Relaxed surfaces of MgAl3 (Pm-3m)

Miller indices refer to the conventional cell with roughly a = 4.1 Å. A slab's termination, or an adsorbate's site, needn't be the most stable one. Unless it was free, the lattice is the bulk crystal's, which may come from another functional.

A (111) slab (21 Al and 7 Mg atoms), relaxed in r2SCAN:
28
Lattice="5.8033 0 0 2.9017 5.0258 0 0 0 28.5351" pbc="T T F"
Mg 0 0 6.89
Al 4.353 2.513 7.142
Al 7.253 2.513 7.142
Al 5.803 5.025 7.142
Al 1.441 0.832 9.472
Al 4.362 0.832 9.472
Al 2.902 3.362 9.472
Mg 5.803 3.351 9.525
Mg 2.902 1.675 11.863
Al 5.803 1.668 11.881
Al 4.346 4.192 11.881
Al 7.26 4.192 11.881
Mg 0 0 14.268
Al 2.902 0 14.268
Al 1.451 2.513 14.268
Al 4.352 2.513 14.268
Al 1.444 0.834 16.655
Al 4.359 0.834 16.655
Al 2.902 3.358 16.655
Mg 5.803 3.351 16.672
Mg 2.902 1.675 19.01
Al 5.803 1.664 19.063
Al 4.343 4.194 19.063
Al 7.264 4.194 19.063
Al 2.902 0.001 21.393
Al 1.451 2.513 21.393
Al 4.352 2.513 21.393
Mg 0 0 21.646

A (100) slab (12 Al and 4 Mg atoms), relaxed in r2SCAN with the first 8 atoms held:
16
Lattice="4.1036 0 0 0 4.1036 0 0 0 28.6824" pbc="T T F"
Mg 0 0 11.264
Al 2.052 2.052 11.264
Al 2.052 0 13.315
Al 0 2.052 13.315
Mg 0 0 15.367
Al 2.052 2.052 15.367
Al 2.052 0 17.419
Al 0 2.052 17.419
Mg 0 0 6.924
Al 2.052 2.052 7.261
Al 2.052 0 9.168
Al 0 2.052 9.168
Mg 0 0 19.488
Al 2.052 2.052 19.508
Al 2.052 0 21.535
Al 0 2.052 21.535

A (110) slab (30 Al and 10 Mg atoms), relaxed in r2SCAN:
40
Lattice="5.8033 0 0 0 8.2071 0 0 0 28.8283" pbc="T T F"
Al 1.471 6.155 7.351
Al 4.332 6.155 7.351
Mg 0 0.152 8.452
Mg 0 3.951 8.452
Al 2.902 4.166 8.675
Al 2.902 8.145 8.675
Al 1.477 2.052 10.003
Al 4.326 2.052 10.003
Al 1.421 6.155 10.098
Al 4.382 6.155 10.098
Al 0 0.025 11.474
Al 0 4.079 11.474
Mg 2.902 4.107 11.53
Mg 2.902 8.203 11.53
Al 1.446 2.052 12.935
Al 4.357 2.052 12.935
Al 1.44 6.155 12.985
Al 4.364 6.155 12.985
Mg 0 0 14.414
Al 2.902 0 14.414
Mg 0 4.104 14.414
Al 2.902 4.104 14.414
Al 1.44 2.052 15.844
Al 4.364 2.052 15.844
Al 1.446 6.155 15.893
Al 4.357 6.155 15.893
Mg 2.902 0.004 17.299
Mg 2.902 4.1 17.299
Al 0 4.128 17.355
Al 0 8.182 17.355
Al 1.421 2.052 18.73
Al 4.382 2.052 18.73
Al 1.477 6.155 18.825
Al 4.326 6.155 18.825
Al 2.902 0.062 20.154
Al 2.902 4.041 20.154
Mg 0 4.256 20.376
Mg 0 8.055 20.376
Al 1.471 2.052 21.478
Al 4.332 2.052 21.478

A (221) slab (48 Al and 16 Mg atoms), relaxed in r2SCAN:
64
Lattice="5.8033 0 0 0 17.4099 0 0 0 25.2628" pbc="T T F"
Al 1.402 1.277 7.246
Al 4.401 1.277 7.246
Mg 0 7.763 7.733
Mg 2.902 16.282 7.681
Al 2.902 7.651 7.923
Al 0 16.384 7.941
Al 1.423 5.36 8.617
Al 4.38 5.36 8.617
Al 1.452 14.005 8.604
Al 4.351 14.005 8.604
Mg 0 11.555 8.971
Al 0 2.921 9.059
Mg 2.902 2.934 9.085
Al 2.902 11.651 9.246
Al 1.463 9.208 9.832
Al 4.34 9.208 9.832
Al 1.471 0.465 9.895
Al 4.332 0.465 9.895
Al 0 6.784 10.622
Al 2.902 15.474 10.594
Mg 2.902 6.783 10.651
Mg 0 15.482 10.664
Al 1.442 4.371 11.272
Al 4.361 4.371 11.272
Al 1.449 13.062 11.27
Al 4.354 13.062 11.27
Mg 0 1.949 11.883
Al 2.902 1.975 11.897
Mg 2.902 10.647 11.945
Al 0 10.677 11.874
Al 1.451 8.232 12.604
Al 4.352 8.232 12.604
Al 1.451 16.916 12.659
Al 4.352 16.916 12.659
Mg 2.902 14.501 13.318
Mg 0 5.789 13.38
Al 2.902 5.763 13.365
Al 0 14.471 13.388
Al 1.442 3.367 13.991
Al 4.361 3.367 13.991
Al 1.449 12.085 13.993
Al 4.354 12.085 13.993
Al 0 0.953 14.641
Mg 2.902 0.955 14.612
Mg 0 9.665 14.599
Al 2.902 9.674 14.669
Al 1.471 7.273 15.368
Al 4.332 7.273 15.368
Al 1.463 15.94 15.431
Al 4.34 15.94 15.431
Al 2.902 13.496 16.017
Al 0 4.816 16.203
Mg 2.902 4.804 16.178
Mg 0 13.593 16.292
Al 1.423 2.377 16.646
Al 4.38 2.377 16.646
Al 1.452 11.143 16.659
Al 4.351 11.143 16.659
Al 2.902 0.086 17.34
Al 0 8.763 17.322
Mg 0 17.384 17.53
Mg 2.902 8.865 17.582
Al 1.402 6.461 18.017
Al 4.401 6.461 18.017
